Relaxed crystal structures

ScRh16Pt7 (Cm), relaxed in r2SCAN:
{"group": "Cm", "cell": {"a": 10.92, "b": 7.709, "c": 9.829, "beta": 123.69}, "sites": [["Sc", "2a", 0, 0, 0], ["Rh", "2a", 0.0773, 0, 0.6659], ["Rh", "2a", 0.1654, 0, 0.3345], ["Rh", "2a", 0.2464, 0, 0.9966], ["Rh", "2a", 0.3328, 0, 0.6684], ["Rh", "2a", 0.5851, 0, 0.6653], ["Rh", "2a", 0.6608, 0, 0.3251], ["Rh", "2a", 0.7474, 0, 0.9977], ["Rh", "2a", 0.8283, 0, 0.6592], ["Rh", "4b", 0.0412, 0.25, 0.8314], ["Rh", "4b", 0.1229, 0.2505, 0.4976], ["Rh", "4b", 0.2059, 0.2512, 0.1617], ["Rh", "4b", 0.4584, 0.2497, 0.1682], ["Pt", "2a", 0.4109, 0, 0.3305], ["Pt", "2a", 0.4999, 0, 0.9998], ["Pt", "2a", 0.9194, 0, 0.3318], ["Pt", "4b", 0.2888, 0.2506, 0.8301], ["Pt", "4b", 0.3719, 0.2501, 0.4996]]}

Rh16Pt7Ge (Cm), relaxed in r2SCAN:
{"group": "Cm", "cell": {"a": 10.868, "b": 7.68, "c": 9.794, "beta": 123.57}, "sites": [["Rh", "2a", 0, 0, 0], ["Rh", "2a", 0.0798, 0, 0.6615], ["Rh", "2a", 0.1664, 0, 0.3311], ["Rh", "2a", 0.2476, 0, 0.9962], ["Rh", "2a", 0.4981, 0, 0.9997], ["Rh", "2a", 0.5821, 0, 0.6651], ["Rh", "2a", 0.6625, 0, 0.3303], ["Rh", "2a", 0.7488, 0, 0.9993], ["Rh", "4b", 0.0406, 0.2497, 0.8309], ["Rh", "4b", 0.1218, 0.2519, 0.494], ["Rh", "4b", 0.3758, 0.2472, 0.4992], ["Rh", "4b", 0.4579, 0.2468, 0.1666], ["Pt", "2a", 0.3335, 0, 0.6641], ["Pt", "2a", 0.8316, 0, 0.6634], ["Pt", "2a", 0.9173, 0, 0.3332], ["Pt", "4b", 0.2067, 0.2478, 0.1642], ["Pt", "4b", 0.29, 0.2501, 0.8335], ["Ge", "2a", 0.4206, 0, 0.3375]]}

YRh16Pt7 (Cm), relaxed in r2SCAN:
{"group": "Cm", "cell": {"a": 10.988, "b": 7.749, "c": 9.877, "beta": 123.69}, "sites": [["Y", "2a", 0, 0, 0], ["Rh", "2a", 0.0734, 0, 0.6648], ["Rh", "2a", 0.1666, 0, 0.3397], ["Rh", "2a", 0.2493, 0, 0.9963], ["Rh", "2a", 0.3318, 0, 0.6678], ["Rh", "2a", 0.5849, 0, 0.6635], ["Rh", "2a", 0.6596, 0, 0.3241], ["Rh", "2a", 0.7433, 0, 0.9961], ["Rh", "2a", 0.8241, 0, 0.654], ["Rh", "4b", 0.0398, 0.2545, 0.8277], ["Rh", "4b", 0.1214, 0.2508, 0.4966], ["Rh", "4b", 0.2084, 0.2564, 0.1642], ["Rh", "4b", 0.4573, 0.2453, 0.1707], ["Pt", "2a", 0.4078, 0, 0.3306], ["Pt", "2a", 0.4989, 0, 0.9991], ["Pt", "2a", 0.9207, 0, 0.3322], ["Pt", "4b", 0.2844, 0.2468, 0.8261], ["Pt", "4b", 0.3706, 0.2504, 0.4988]]}

Rh16Pt7Cu (Cm), relaxed in r2SCAN:
{"group": "Cm", "cell": {"a": 10.85, "b": 7.665, "c": 9.782, "beta": 123.67}, "sites": [["Rh", "2a", 0, 0, 0], ["Rh", "2a", 0.0802, 0, 0.6619], ["Rh", "2a", 0.1657, 0, 0.3293], ["Rh", "2a", 0.2457, 0, 0.9949], ["Rh", "2a", 0.498, 0, 0.0006], ["Rh", "2a", 0.5801, 0, 0.6625], ["Rh", "2a", 0.6635, 0, 0.3302], ["Rh", "2a", 0.7476, 0, 0.9968], ["Rh", "4b", 0.1218, 0.2518, 0.4986], ["Rh", "4b", 0.206, 0.2474, 0.1663], ["Rh", "4b", 0.2883, 0.2499, 0.8303], ["Rh", "4b", 0.37, 0.2477, 0.4921], ["Pt", "2a", 0.3298, 0, 0.6616], ["Pt", "2a", 0.8274, 0, 0.6619], ["Pt", "2a", 0.9138, 0, 0.3322], ["Pt", "4b", 0.0406, 0.2501, 0.8321], ["Pt", "4b", 0.4551, 0.2469, 0.1647], ["Cu", "2a", 0.4144, 0, 0.3313]]}

MnRh16Pt7 (Cm), relaxed in r2SCAN:
{"group": "Cm", "cell": {"a": 10.867, "b": 7.68, "c": 9.798, "beta": 123.67}, "sites": [["Mn", "2a", 0, 0, 0], ["Rh", "2a", 0.0823, 0, 0.6671], ["Rh", "2a", 0.1659, 0, 0.3304], ["Rh", "2a", 0.2483, 0, 0.998], ["Rh", "2a", 0.3335, 0, 0.6658], ["Rh", "2a", 0.5857, 0, 0.6673], ["Rh", "2a", 0.6651, 0, 0.3284], ["Rh", "2a", 0.7517, 0, 0.9971], ["Rh", "2a", 0.8313, 0, 0.6626], ["Rh", "4b", 0.2076, 0.2483, 0.1667], ["Rh", "4b", 0.2915, 0.2521, 0.8336], ["Rh", "4b", 0.3736, 0.2501, 0.4979], ["Rh", "4b", 0.4557, 0.2515, 0.1606], ["Pt", "2a", 0.4133, 0, 0.3306], ["Pt", "2a", 0.4995, 0, 0.0002], ["Pt", "2a", 0.9159, 0, 0.3299], ["Pt", "4b", 0.0407, 0.2476, 0.8318], ["Pt", "4b", 0.1265, 0.2498, 0.5]]}

RuRh16Pt7 (Cm), relaxed in r2SCAN:
{"group": "Cm", "cell": {"a": 10.863, "b": 7.679, "c": 9.788, "beta": 123.67}, "sites": [["Ru", "2a", 0, 0, 0], ["Rh", "2a", 0.0801, 0, 0.664], ["Rh", "2a", 0.1605, 0, 0.3261], ["Rh", "2a", 0.242, 0, 0.9946], ["Rh", "2a", 0.329, 0, 0.6617], ["Rh", "2a", 0.5801, 0, 0.6638], ["Rh", "2a", 0.6615, 0, 0.3277], ["Rh", "2a", 0.7479, 0, 0.995], ["Rh", "2a", 0.8298, 0, 0.6636], ["Rh", "4b", 0.0387, 0.2472, 0.8317], ["Rh", "4b", 0.1219, 0.2501, 0.4952], ["Rh", "4b", 0.201, 0.247, 0.1572], ["Rh", "4b", 0.4563, 0.2531, 0.1631], ["Pt", "2a", 0.4131, 0, 0.3274], ["Pt", "2a", 0.4977, 0, 0.9977], ["Pt", "2a", 0.9124, 0, 0.3277], ["Pt", "4b", 0.2876, 0.2521, 0.8287], ["Pt", "4b", 0.371, 0.25, 0.4979]]}

MoRh16Pt7 (Cm), relaxed in r2SCAN:
{"group": "Cm", "cell": {"a": 10.88, "b": 7.696, "c": 9.795, "beta": 123.64}, "sites": [["Mo", "2a", 0, 0, 0], ["Rh", "2a", 0.0769, 0, 0.6609], ["Rh", "2a", 0.1595, 0, 0.3242], ["Rh", "2a", 0.2399, 0, 0.9925], ["Rh", "2a", 0.3294, 0, 0.6633], ["Rh", "2a", 0.5791, 0, 0.6604], ["Rh", "2a", 0.6586, 0, 0.3225], ["Rh", "2a", 0.7478, 0, 0.9935], ["Rh", "2a", 0.8283, 0, 0.6615], ["Rh", "4b", 0.0371, 0.2464, 0.8297], ["Rh", "4b", 0.1205, 0.2504, 0.4936], ["Rh", "4b", 0.1998, 0.2471, 0.1552], ["Rh", "4b", 0.4555, 0.254, 0.1609], ["Pt", "2a", 0.4113, 0, 0.3266], ["Pt", "2a", 0.4968, 0, 0.996], ["Pt", "2a", 0.9134, 0, 0.3278], ["Pt", "4b", 0.2863, 0.2523, 0.8269], ["Pt", "4b", 0.3692, 0.2501, 0.4962]]}
